Relaxed structures from a DFT study of interstitial H in amorphous In-Zn oxide (In:Zn = 2:1)

They can include metastable forms and reference structures, such as a clean host or a free molecule. Learned potentials proposed many of the starting structures, and made any amorphous part.

A periodic cell (HIn48O96Zn24, charge -1), relaxed in r2SCAN:
169
Lattice="13.0532 0 0 0 13.0532 0 0 0 13.0532" pbc="T T T"
O 9.874 8.9 0.197
Zn 4.558 4.533 0.299
O 0.184 7.818 0.302
In 0.973 12.167 0.349
O 6.661 3.724 0.392
O 5.212 6.328 0.523
Zn 10.247 10.823 0.482
O 4.752 11.435 0.566
In 11.132 0.706 0.729
O 5.268 1.003 0.678
Zn 6.585 10.582 0.703
O 12.02 11.775 0.85
O 9.272 12.713 0.832
Zn 3.426 7.178 0.916
O 12.576 4.952 0.963
O 2.639 5.428 1.016
In 7.386 5.573 0.974
O 2.479 0.521 1.135
O 13.001 1.512 1.215
O 9.415 4.741 1.195
O 3.373 8.968 1.508
O 7.902 7.54 1.576
O 4.019 3.179 1.725
Zn 5.934 2.519 1.774
In 0.023 6.907 2.133
In 4.252 12.868 2.062
Zn 7.998 0.04 2.214
O 10.555 2.116 2.177
In 12.411 3.272 2.232
Zn 8.874 3.118 2.273
Zn 9.653 8.445 2.253
O 7.156 11.262 2.341
O 1.283 11.477 2.371
O 10.281 10.379 2.522
O 11.058 7.183 2.635
O 7.47 1.852 2.74
In 1.081 0.688 2.827
In 12.319 10.757 2.817
In 2.683 4.343 2.92
Zn 10.193 5.534 2.894
O 6.542 5.482 3.011
O 0.466 8.879 3.024
In 2.552 9.906 3.122
In 6.677 7.591 3.281
O 1.123 2.893 3.419
O 1.29 5.875 3.463
O 4.049 11.482 3.569
O 11.688 4.517 3.685
O 12.34 12.862 3.68
Zn 5.799 10.628 3.783
Zn 10.753 0.994 3.905
O 9.061 4.272 3.914
O 8.405 8.808 3.875
In 8.838 10.915 3.993
O 9.122 13.041 3.973
O 2.563 0.757 4.219
O 5.25 8.794 4.227
O 5.422 0.956 4.455
H 11.478 2.117 4.808
O 3.487 3.995 4.924
In 7.35 4.903 4.901
O 7.01 11.583 4.895
In 7.485 1.004 5.027
In 0.015 5.231 5.042
O 12.07 10.307 4.971
Zn 10.38 3.426 5.117
In 0.357 8.671 5.13
O 2.28 9.495 5.121
Zn 4.825 2.627 5.306
O 6.955 6.926 5.346
Zn 12.757 12.167 5.425
In 3.936 12.782 5.41
In 1.821 2.286 5.477
O 6.614 3.147 5.856
In 8.575 8.227 5.872
O 9.2 2.089 6.117
O 0.467 6.918 6.099
O 9.154 10.393 6.128
O 11.503 4.524 6.348
In 5.267 8.033 6.258
O 1.195 4.104 6.399
O 1.387 12.127 6.374
O 3.549 1.576 6.599
O 10.42 7.808 6.584
O 0.153 1.67 6.653
O 8.604 5.081 6.701
O 4.838 11.435 6.676
In 2.988 5.069 6.844
In 11.104 10.018 6.851
In 7.143 11.046 6.861
O 7.739 0.068 7.045
O 11.463 12.335 7.01
In 2.232 10.284 7.072
O 4.745 6.179 7.231
O 7.024 8.874 7.236
O 0.246 9.383 7.359
In 9.845 0.531 7.468
In 10.37 5.879 7.543
In 7.954 3.353 7.572
O 3.881 8.983 7.556
In 12.57 3.327 7.737
In 0.354 0.069 7.964
Zn 0.606 7.382 8.032
O 2.156 6.205 8.43
O 3.595 3.786 8.561
In 3.592 1.724 8.694
O 8.831 1.958 8.848
Zn 5.265 4.993 8.78
O 11.964 6.748 8.829
O 2.636 11.494 8.754
In 4.658 11.495 8.755
O 10.904 4.185 8.93
Zn 7.527 7.938 8.935
O 10.88 9.807 8.88
O 6.79 11.273 8.976
In 7.283 0.418 9.109
O 5.181 0.503 9.06
O 9.025 6.699 9.136
In 3.571 7.691 9.146
O 6.642 3.805 9.206
O 1.698 1.112 9.335
O 11.87 1.413 9.331
O 0.636 3.847 9.439
Zn 12.98 9.783 9.382
O 9.344 12.574 9.432
O 0.026 11.718 9.539
O 1.675 8.632 9.601
O 5.76 8.183 9.828
In 10.563 8 9.918
Zn 9.47 10.708 9.87
In 2.502 4.731 10.168
In 10.217 2.707 10.318
In 12.269 5.277 10.321
O 4.286 5.959 10.255
O 8.513 9.09 10.351
In 1.965 12.299 10.542
In 11.545 12.683 10.592
In 6.586 10 10.713
In 0.382 2.226 10.837
Zn 8.836 5.655 10.802
O 4.656 10.937 10.852
O 12.261 8.76 10.976
O 7.04 1.067 11.173
In 6.703 3.213 11.334
O 8.739 3.819 11.282
O 1.065 5.923 11.262
O 3.47 0.504 11.407
In 1.198 8.056 11.549
O 11.801 3.58 11.592
O 10.73 6.33 11.557
O 10.254 11.371 11.599
O 0.303 0.277 11.711
O 4.592 3.409 11.698
In 5.457 7.118 11.668
O 10.425 1.119 11.79
O 1.859 3.281 11.939
In 5.345 12.803 11.934
In 8.715 12.914 11.865
O 7.512 6.476 11.96
O 3.355 8.015 11.961
O 1.841 10.809 12.091
O 7.143 11.578 12.07
O 6.283 9.023 12.6
In 3.699 9.959 12.646
Zn 11.457 8.024 12.675
Zn 8.161 8.21 12.717
In 3.356 2.039 12.869
Zn 10.824 4.751 12.926
Zn 1.136 4.866 12.945

A periodic cell (HIn48O96Zn24, charge -1), relaxed in HSE06:
169
Lattice="13.0532 0 0 0 13.0532 0 0 0 13.0532" pbc="T T T"
O 9.88 8.918 0.207
Zn 4.561 4.539 0.296
O 0.182 7.795 0.295
O 6.689 3.724 0.388
In 0.942 12.186 0.353
O 5.221 6.333 0.5
Zn 10.227 10.843 0.502
O 4.759 11.408 0.522
O 5.263 0.976 0.679
Zn 6.593 10.591 0.704
In 11.089 0.711 0.755
O 9.229 12.727 0.82
Zn 3.448 7.194 0.905
O 11.996 11.799 0.864
O 12.59 4.917 0.971
O 2.647 5.44 1.024
In 7.394 5.572 0.969
O 2.456 0.532 1.116
O 12.962 1.496 1.244
O 9.422 4.732 1.188
O 3.34 8.996 1.481
O 7.914 7.525 1.58
Zn 5.928 2.515 1.746
O 4.006 3.179 1.698
In 4.206 12.809 1.968
In 0.024 6.927 2.134
Zn 7.965 0.042 2.229
O 10.539 2.102 2.21
In 12.403 3.26 2.249
Zn 8.863 3.123 2.28
Zn 9.675 8.451 2.254
O 7.115 11.257 2.383
O 1.247 11.504 2.362
O 11.066 7.168 2.616
O 10.255 10.405 2.551
O 7.453 1.863 2.749
In 1.062 0.687 2.826
In 12.287 10.781 2.842
In 2.676 4.342 2.905
Zn 10.21 5.513 2.878
O 6.578 5.472 3.012
O 0.433 8.908 3.02
In 2.503 9.929 3.071
In 6.71 7.563 3.286
O 1.122 2.895 3.407
O 1.277 5.878 3.435
O 4.029 11.512 3.52
O 11.696 4.503 3.696
O 12.322 12.863 3.699
Zn 5.712 10.562 3.822
Zn 10.706 0.955 3.916
O 9.07 4.269 3.925
O 8.43 8.779 3.878
In 8.754 10.893 3.99
O 9.039 13.018 4.018
O 2.509 0.768 4.233
O 5.248 8.698 4.22
O 5.478 0.979 4.561
H 11.436 2.081 4.848
O 3.492 4.024 4.886
In 7.376 4.901 4.908
In 0.017 5.263 5.021
O 12.08 10.318 4.988
O 6.927 11.372 5.013
In 7.51 1.097 5.073
Zn 10.387 3.44 5.136
In 0.394 8.719 5.138
O 2.274 9.559 5.059
Zn 4.83 2.674 5.333
O 7.012 6.908 5.342
In 3.935 12.853 5.359
In 1.784 2.299 5.472
Zn 12.73 12.182 5.456
O 6.627 3.187 5.883
In 8.617 8.201 5.86
O 9.181 2.103 6.145
O 0.441 6.951 6.058
O 9.223 10.364 6.118
O 11.519 4.559 6.344
In 5.312 7.967 6.254
O 1.208 4.138 6.362
O 1.311 12.16 6.447
O 3.518 1.644 6.572
O 10.433 7.801 6.614
O 0.151 1.714 6.698
O 8.633 5.077 6.721
O 4.382 11.394 6.664
In 3.017 5.062 6.816
In 11.157 9.99 6.862
In 7.34 10.975 6.937
O 7.763 0.038 7.04
In 2.368 10.38 6.986
O 11.423 12.371 7.046
O 4.808 6.083 7.156
O 7.079 8.825 7.236
O 0.303 9.396 7.353
In 9.827 0.549 7.5
O 3.868 8.857 7.48
In 7.959 3.382 7.606
In 10.386 5.877 7.554
In 12.6 3.392 7.713
In 0.292 0.092 7.999
Zn 0.631 7.394 7.994
O 2.186 6.205 8.386
O 3.583 3.791 8.563
In 3.566 1.744 8.653
In 4.627 11.547 8.737
O 8.833 1.957 8.849
Zn 5.255 4.986 8.779
O 11.996 6.724 8.822
O 10.927 4.165 8.921
O 10.904 9.81 8.875
O 2.627 11.339 8.866
O 6.713 11.26 8.919
O 5.17 0.533 8.951
Zn 7.556 7.939 8.958
In 7.258 0.424 9.091
In 3.564 7.708 9.144
O 6.64 3.803 9.215
O 9.072 6.709 9.16
O 1.711 1.099 9.328
O 11.87 1.38 9.393
O 0.644 3.85 9.427
Zn 0.019 9.801 9.368
O 9.224 12.564 9.479
O 1.676 8.572 9.634
O 0.024 11.735 9.575
O 5.767 8.185 9.833
In 10.617 7.999 9.879
Zn 9.528 10.71 9.9
In 2.489 4.766 10.126
O 4.276 5.979 10.242
In 10.233 2.699 10.321
In 12.267 5.264 10.319
O 8.509 9.121 10.334
In 1.979 12.318 10.548
In 6.587 10.007 10.704
In 11.603 12.697 10.678
In 0.399 2.241 10.825
Zn 8.867 5.662 10.829
O 4.687 10.957 10.844
O 12.275 8.753 10.963
O 7.018 1.059 11.149
O 8.743 3.808 11.248
In 6.715 3.207 11.334
O 1.06 5.896 11.257
O 3.506 0.506 11.395
O 11.814 3.575 11.574
O 10.755 6.323 11.557
In 1.19 8.006 11.554
O 10.288 11.396 11.609
O 0.339 0.311 11.726
O 4.626 3.401 11.714
In 5.469 7.13 11.659
O 10.418 1.126 11.815
In 8.719 12.916 11.826
O 1.879 3.276 11.919
In 5.363 12.793 11.93
O 7.518 6.474 11.962
O 3.355 8.022 11.96
O 1.848 10.863 12.112
O 7.159 11.579 12.06
O 6.31 9.027 12.589
In 3.678 9.966 12.605
Zn 11.456 8.04 12.656
Zn 8.165 8.208 12.727
In 3.372 2.04 12.843
Zn 1.156 4.847 12.949
Zn 10.858 4.758 12.935

A periodic cell (HIn48O96Zn24, charge +1), relaxed in r2SCAN:
169
Lattice="13.0532 0 0 0 13.0532 0 0 0 13.0532" pbc="T T T"
H 8.983 4.003 0.007
O 9.814 8.944 0.219
Zn 4.412 4.551 0.275
O 0.147 7.853 0.313
In 0.952 12.124 0.338
O 6.681 3.697 0.45
O 5.153 6.325 0.514
Zn 10.216 10.884 0.479
O 4.763 11.435 0.522
O 5.255 0.986 0.685
Zn 6.594 10.601 0.738
In 11.108 0.785 0.803
O 9.27 12.815 0.793
O 9.354 4.397 0.85
Zn 3.408 7.2 0.943
O 11.986 11.851 0.868
O 2.617 5.466 1.044
O 2.482 0.459 1.107
O 12.618 4.976 1.058
In 7.188 5.577 1.066
O 12.961 1.652 1.19
O 3.297 8.992 1.425
O 3.965 3.189 1.712
O 7.876 7.443 1.662
Zn 5.85 2.528 1.801
Zn 7.953 0.114 2.134
In 0.056 6.941 2.138
In 4.305 12.801 2.097
Zn 9.638 8.466 2.24
In 12.347 3.32 2.342
O 7.169 11.385 2.307
O 10.557 2.083 2.429
Zn 8.856 3.03 2.357
O 1.183 11.516 2.393
O 11.016 7.126 2.467
O 10.237 10.393 2.505
In 1.031 0.756 2.753
O 7.373 1.869 2.788
In 12.247 10.816 2.841
In 2.686 4.365 2.955
O 0.421 8.883 3.019
O 6.339 5.493 3.083
Zn 10.193 5.649 3.131
In 2.453 9.915 3.054
In 6.649 7.594 3.402
O 1.062 2.994 3.452
O 1.27 5.898 3.488
O 3.911 11.452 3.59
O 12.285 13.02 3.729
O 8.971 4.388 3.784
In 8.625 10.879 3.849
O 11.607 4.502 3.861
O 8.397 8.771 3.861
O 8.95 12.972 3.949
O 2.492 0.896 4.128
Zn 10.615 0.924 4.133
O 5.257 0.859 4.462
O 5.209 8.633 4.484
Zn 5.265 10.541 4.67
O 3.514 3.98 4.933
In 7.243 4.822 4.88
O 12.182 10.363 4.943
In 7.266 0.699 4.974
In 0.071 5.26 5.109
In 0.415 8.68 5.141
O 2.334 9.455 5.067
O 6.9 11.436 5.072
Zn 4.808 2.562 5.349
Zn 10.239 3.73 5.314
O 7.112 6.834 5.418
Zn 12.841 12.232 5.388
In 3.571 12.818 5.44
In 1.787 2.364 5.462
O 10.128 1.863 5.768
In 8.699 8.193 5.843
O 6.694 3.01 5.887
O 9.311 10.345 6.006
O 0.569 6.947 6.142
O 1.514 12.157 6.282
O 1.235 4.127 6.469
O 11.623 4.596 6.456
O 8.836 4.815 6.547
O 10.532 7.746 6.537
In 5.386 7.872 6.461
O 4.431 11.263 6.49
O 3.473 1.61 6.62
O 0.152 1.652 6.622
In 11.238 10.069 6.824
In 3.041 5.049 6.896
O 7.973 0.118 6.953
In 2.378 10.258 7.01
In 7.584 11 6.967
O 11.6 12.29 7.022
O 4.924 5.943 7.156
O 7.183 8.84 7.253
O 0.329 9.446 7.33
In 10.087 0.642 7.491
In 10.44 5.897 7.604
In 7.8 3.494 7.696
O 3.976 8.911 7.693
In 12.584 3.275 7.774
In 0.462 0.033 7.923
Zn 0.675 7.408 8.06
O 2.265 6.243 8.477
O 3.623 3.761 8.636
In 4.72 11.459 8.619
In 3.61 1.694 8.741
O 8.865 2.048 8.701
O 2.683 11.525 8.72
O 5.264 0.487 8.768
O 10.908 9.808 8.834
Zn 5.221 5.029 8.885
O 12.012 6.801 8.873
O 6.831 11.278 8.896
In 7.348 0.451 9.009
O 10.915 4.221 8.984
Zn 7.597 7.929 8.967
O 9.055 6.648 9.155
O 1.681 1.128 9.33
O 11.795 1.431 9.25
O 6.664 3.929 9.345
In 3.532 7.788 9.379
Zn 12.984 9.823 9.37
O 9.345 12.624 9.411
O 0.655 3.85 9.456
O 0.064 11.752 9.543
O 1.581 8.645 9.617
In 10.577 8.029 9.934
O 5.843 8.174 9.856
Zn 9.56 10.751 9.863
In 2.508 4.745 10.191
In 10.233 2.732 10.323
In 12.304 5.296 10.317
O 4.294 5.97 10.337
O 8.578 9.126 10.308
In 2.017 12.311 10.521
In 11.613 12.73 10.621
In 6.648 10.014 10.711
O 4.719 10.957 10.771
In 0.413 2.254 10.872
Zn 8.864 5.65 10.869
O 12.215 8.837 11.02
O 7.043 1.076 11.087
O 3.57 0.569 11.264
O 1.072 5.94 11.304
In 6.675 3.193 11.404
O 8.733 3.781 11.361
O 11.855 3.602 11.6
O 10.74 6.343 11.591
In 1.141 8.09 11.573
O 10.293 11.414 11.587
O 0.36 0.305 11.714
O 4.594 3.401 11.739
In 5.508 7.129 11.682
O 10.464 1.163 11.79
O 3.374 8.08 11.789
In 8.743 12.951 11.811
In 5.385 12.792 11.92
O 1.895 3.292 11.968
O 7.526 6.444 12.033
O 1.861 10.824 12.062
O 7.187 11.59 12.057
O 6.308 9.037 12.62
In 3.731 9.975 12.578
Zn 11.417 8.101 12.705
Zn 8.133 8.174 12.81
In 3.362 1.983 12.872
Zn 11.048 4.88 12.95
Zn 1.145 4.843 12.968

A periodic cell (HIn48O96Zn24, charge +1), relaxed in HSE06:
169
Lattice="13.0532 0 0 0 13.0532 0 0 0 13.0532" pbc="T T T"
H 8.992 4.009 0.089
O 9.825 8.935 0.214
Zn 4.351 4.572 0.273
O 0.152 7.818 0.302
In 0.931 12.161 0.333
O 6.804 3.668 0.493
O 5.146 6.321 0.487
Zn 10.228 10.877 0.471
O 4.771 11.415 0.487
O 5.232 0.96 0.685
Zn 6.599 10.596 0.713
In 11.089 0.782 0.801
O 9.269 12.801 0.765
O 9.418 4.393 0.894
Zn 3.401 7.229 0.9
O 11.984 11.862 0.872
O 2.61 5.479 1.049
O 2.462 0.48 1.097
O 12.63 4.937 1.058
In 7.137 5.59 1.076
O 12.942 1.619 1.217
O 3.29 9.022 1.431
O 3.966 3.201 1.704
O 7.869 7.435 1.669
Zn 5.858 2.51 1.77
In 4.241 12.751 2.017
Zn 7.968 0.071 2.127
In 0.05 6.94 2.134
Zn 9.668 8.446 2.232
In 12.345 3.3 2.343
O 7.211 11.329 2.296
O 10.549 2.061 2.428
Zn 8.83 3.002 2.38
O 1.179 11.528 2.377
O 11.025 7.089 2.461
O 10.262 10.375 2.511
In 1.025 0.749 2.768
O 7.357 1.808 2.794
In 12.25 10.833 2.851
In 2.677 4.36 2.951
O 0.415 8.893 3.014
In 2.438 9.934 3.039
O 6.351 5.522 3.102
Zn 10.196 5.591 3.093
O 1.068 2.984 3.438
In 6.675 7.599 3.421
O 1.252 5.886 3.47
O 3.91 11.483 3.569
O 12.295 13 3.746
O 8.958 4.364 3.806
In 8.639 10.838 3.842
O 11.608 4.469 3.859
O 8.435 8.74 3.873
O 8.956 12.922 3.955
Zn 10.61 0.907 4.13
O 2.457 0.888 4.161
O 5.236 8.632 4.492
O 5.275 0.881 4.595
Zn 5.231 10.544 4.671
O 3.503 3.991 4.929
In 7.252 4.845 4.896
In 7.254 0.577 4.959
O 12.182 10.362 4.957
In 0.057 5.269 5.088
In 0.428 8.707 5.127
O 2.324 9.51 5.05
O 6.904 11.387 5.071
Zn 10.228 3.721 5.334
Zn 4.825 2.598 5.423
O 7.122 6.842 5.436
Zn 12.845 12.226 5.415
In 1.777 2.38 5.46
In 3.573 12.852 5.456
O 10.159 1.847 5.773
In 8.698 8.195 5.86
O 6.638 3.16 5.981
O 9.31 10.337 6.021
O 0.505 6.971 6.096
O 1.504 12.177 6.334
O 1.234 4.152 6.44
O 11.623 4.617 6.447
In 5.39 7.871 6.456
O 4.409 11.29 6.494
O 3.44 1.638 6.633
O 0.161 1.68 6.647
O 8.854 4.825 6.576
O 10.507 7.762 6.584
In 11.238 10.069 6.828
O 7.965 0.096 6.944
In 3.048 5.043 6.876
In 2.382 10.281 7.009
In 7.584 10.982 6.971
O 11.582 12.299 7.038
O 4.895 5.974 7.18
O 7.178 8.836 7.252
O 0.351 9.443 7.337
In 10.057 0.637 7.48
In 10.441 5.898 7.604
O 3.952 8.889 7.647
In 7.792 3.549 7.738
In 12.586 3.307 7.751
In 0.427 0.061 7.942
Zn 0.656 7.41 8.02
O 2.245 6.244 8.433
O 3.614 3.772 8.639
In 4.717 11.499 8.624
In 3.601 1.713 8.729
O 8.846 2.053 8.679
O 5.258 0.517 8.766
O 10.931 9.814 8.831
O 2.7 11.483 8.754
Zn 5.205 5.035 8.904
O 12.013 6.784 8.868
O 6.805 11.284 8.873
In 7.34 0.458 8.998
O 10.925 4.202 8.967
Zn 7.602 7.938 8.972
O 9.073 6.66 9.168
O 1.696 1.126 9.33
O 11.802 1.413 9.274
In 3.525 7.779 9.324
O 0.648 3.85 9.433
O 6.678 3.988 9.39
Zn 13.012 9.832 9.376
O 9.304 12.633 9.41
O 1.605 8.626 9.641
O 0.075 11.767 9.553
In 10.592 8.032 9.899
O 5.83 8.175 9.852
Zn 9.584 10.762 9.857
In 2.466 4.782 10.138
In 10.242 2.718 10.309
In 12.283 5.282 10.304
O 4.247 5.997 10.333
O 8.574 9.151 10.278
In 2.027 12.329 10.517
In 11.64 12.748 10.642
In 6.645 10.016 10.7
O 4.733 10.961 10.77
In 0.431 2.267 10.854
Zn 8.87 5.653 10.885
O 12.22 8.807 11.002
O 7.051 1.079 11.081
O 3.585 0.565 11.273
O 8.766 3.775 11.344
O 1.048 5.916 11.286
In 6.722 3.198 11.436
O 11.874 3.586 11.572
O 10.754 6.327 11.584
In 1.132 8.04 11.562
O 10.318 11.432 11.569
O 0.369 0.334 11.709
In 5.503 7.141 11.668
O 10.46 1.163 11.792
O 4.663 3.391 11.796
In 8.752 12.947 11.784
O 1.927 3.293 11.936
O 3.353 8.073 11.852
In 5.398 12.79 11.904
O 7.509 6.431 12.037
O 7.192 11.598 12.032
O 1.87 10.888 12.073
O 6.332 9.027 12.592
In 3.699 9.986 12.562
Zn 11.416 8.066 12.682
Zn 8.135 8.155 12.822
In 3.384 1.987 12.855
Zn 11.067 4.847 12.935
Zn 1.153 4.829 12.96

A periodic cell (HIn48O96Zn24, charge +1), relaxed in r2SCAN:
169
Lattice="13.0532 0 0 0 13.0532 0 0 0 13.0532" pbc="T T T"
Zn 4.29 4.617 0.233
O 9.845 8.938 0.217
H 7.955 3.409 0.343
O 0.159 7.858 0.32
In 0.981 12.138 0.347
O 6.993 3.572 0.378
O 5.212 6.276 0.516
Zn 10.244 10.872 0.476
O 4.777 11.452 0.536
O 5.284 1.007 0.702
Zn 6.604 10.601 0.745
In 11.116 0.774 0.801
O 9.28 12.805 0.781
Zn 3.433 7.213 0.917
O 12.007 11.848 0.862
O 12.554 4.986 1.016
O 2.605 5.481 1.013
O 2.517 0.48 1.132
In 7.327 5.623 1.055
O 12.976 1.637 1.175
O 9.377 4.66 1.21
O 3.349 8.994 1.445
O 7.845 7.567 1.635
O 4.054 3.26 1.711
Zn 5.865 2.532 1.834
Zn 7.979 0.128 2.125
In 0.013 6.946 2.142
In 4.352 12.817 2.131
In 12.374 3.327 2.305
Zn 9.65 8.463 2.256
O 7.168 11.41 2.308
O 10.588 2.067 2.429
O 1.195 11.525 2.395
Zn 8.927 3.057 2.488
O 10.243 10.405 2.505
O 11.032 7.173 2.614
In 1.032 0.752 2.754
O 7.405 1.892 2.767
In 12.258 10.811 2.842
In 2.694 4.391 2.947
Zn 10.181 5.536 2.892
O 6.439 5.489 3.03
O 0.445 8.898 3.011
In 2.463 9.915 3.055
O 1.098 2.997 3.411
In 6.649 7.613 3.381
O 1.272 5.91 3.464
O 3.908 11.452 3.597
O 12.292 13.011 3.739
O 11.618 4.49 3.82
In 8.632 10.893 3.846
O 9.002 4.359 3.927
O 8.387 8.791 3.874
O 8.953 12.992 3.951
O 2.471 0.895 4.146
Zn 10.632 0.929 4.152
O 5.242 0.857 4.374
O 5.197 8.636 4.466
Zn 5.267 10.542 4.665
O 3.521 3.998 4.915
In 7.254 4.838 4.893
In 7.249 0.703 4.955
O 12.187 10.353 4.951
In 0.038 5.284 5.073
In 0.422 8.676 5.129
O 2.337 9.463 5.074
O 6.896 11.449 5.063
Zn 4.804 2.562 5.3
Zn 10.261 3.745 5.324
O 7.09 6.848 5.401
Zn 12.846 12.219 5.397
In 3.558 12.811 5.433
In 1.782 2.381 5.45
O 10.169 1.87 5.795
O 6.698 2.974 5.835
In 8.704 8.187 5.832
O 9.316 10.356 6.005
O 0.595 6.943 6.129
O 1.512 12.159 6.3
O 1.217 4.146 6.435
O 11.612 4.629 6.449
In 5.385 7.889 6.445
O 4.436 11.272 6.483
O 3.493 1.622 6.585
O 0.168 1.669 6.638
O 8.792 4.856 6.614
O 10.521 7.771 6.586
In 11.236 10.049 6.829
O 7.965 0.121 6.937
In 3.009 5.085 6.857
In 2.373 10.258 7.017
In 7.583 10.998 6.953
O 11.61 12.279 7.032
O 4.895 5.963 7.128
O 7.187 8.839 7.247
O 0.334 9.426 7.346
In 10.089 0.62 7.489
In 7.807 3.43 7.647
In 10.421 5.899 7.622
O 3.99 8.928 7.695
In 12.58 3.299 7.762
In 0.457 0.046 7.938
Zn 0.656 7.414 8.055
O 2.258 6.271 8.464
O 3.571 3.779 8.612
In 4.716 11.459 8.611
In 3.614 1.713 8.697
O 8.87 2.021 8.693
O 2.686 11.523 8.722
O 5.254 0.488 8.758
Zn 5.184 5.032 8.836
O 10.918 9.813 8.845
O 12.013 6.79 8.884
O 6.821 11.269 8.881
In 7.34 0.429 8.992
O 10.926 4.21 8.977
Zn 7.602 7.941 8.964
O 6.541 3.8 9.214
O 9.056 6.666 9.174
O 1.704 1.134 9.334
O 11.813 1.41 9.264
In 3.548 7.797 9.375
Zn 12.998 9.824 9.381
O 9.325 12.608 9.411
O 0.631 3.854 9.469
O 1.617 8.664 9.644
O 0.087 11.75 9.556
In 10.585 8.033 9.935
O 5.84 8.166 9.858
Zn 9.565 10.745 9.867
In 2.465 4.787 10.148
In 10.241 2.712 10.304
O 4.297 5.958 10.33
O 8.569 9.131 10.329
In 12.269 5.294 10.354
In 2.046 12.318 10.527
In 11.642 12.724 10.639
In 6.637 10.02 10.703
O 4.715 10.964 10.775
In 0.43 2.263 10.886
Zn 8.883 5.653 10.882
O 12.227 8.826 11.018
O 7.045 1.05 11.067
In 6.676 3.159 11.233
O 8.699 3.776 11.235
O 3.591 0.581 11.287
O 1.058 5.951 11.297
O 11.824 3.594 11.624
O 10.728 6.331 11.605
In 1.153 8.097 11.585
O 10.316 11.405 11.583
O 0.389 0.314 11.719
In 5.524 7.12 11.688
O 10.467 1.154 11.787
O 4.697 3.405 11.832
O 3.392 8.056 11.841
In 8.758 12.932 11.794
In 5.397 12.791 11.938
O 1.931 3.315 11.972
O 7.551 6.458 12.044
O 1.89 10.835 12.075
O 7.196 11.583 12.058
O 6.287 9.047 12.607
In 3.756 9.976 12.593
Zn 11.428 8.064 12.699
Zn 8.145 8.232 12.78
In 3.392 1.985 12.888
Zn 10.842 4.779 12.973
Zn 1.087 4.857 12.958
